Relaxed structures: I4/mmm In(110) on I41md NbP(001)

1 cell of In(110) on 1 of NbP(001), with [1-1-1] along [010]; the film is strained by +0.8% and −0.1% in the plane and −0.5% along its normal. The learned potential PET-MAD placed the film on the substrate, for up to three pairs of terminations. DFT then relaxed up to 6 Å on each side of the interface, with the rest of the substrate held and the rest of the film rigid, and the same atoms of each slab alone.

The interface (In5Nb5P5), relaxed in r2SCAN+rVV10:
15
Lattice="3.3343 0 0 0 3.3343 0 0 0 38.4" pbc="T T F"
P 1.668 1.659 7.3
Nb 0.003 3.326 8.182
P 0.002 1.66 10.119
Nb 1.668 3.328 11.085
P 0 0 12.975
Nb 1.667 1.667 13.918
P 1.674 0 15.819
Nb 0.008 1.668 16.774
P 1.677 1.669 18.673
Nb 0.011 0.002 19.6
In 1.67 1.669 21.645
In 1.815 0.003 24.251
In 0.204 1.654 26.623
In 1.872 3.316 28.946
In 0.205 1.653 31.27

The strained slab of I4/mmm In(110) alone (In5), relaxed in r2SCAN+rVV10:
5
Lattice="3.3343 0 0 0 3.3343 0 0 0 22.4" pbc="T T F"
In 0.233 1.631 6.379
In 1.909 3.307 8.822
In 0.259 1.656 11.199
In 1.927 3.318 13.522
In 0.26 1.655 15.846
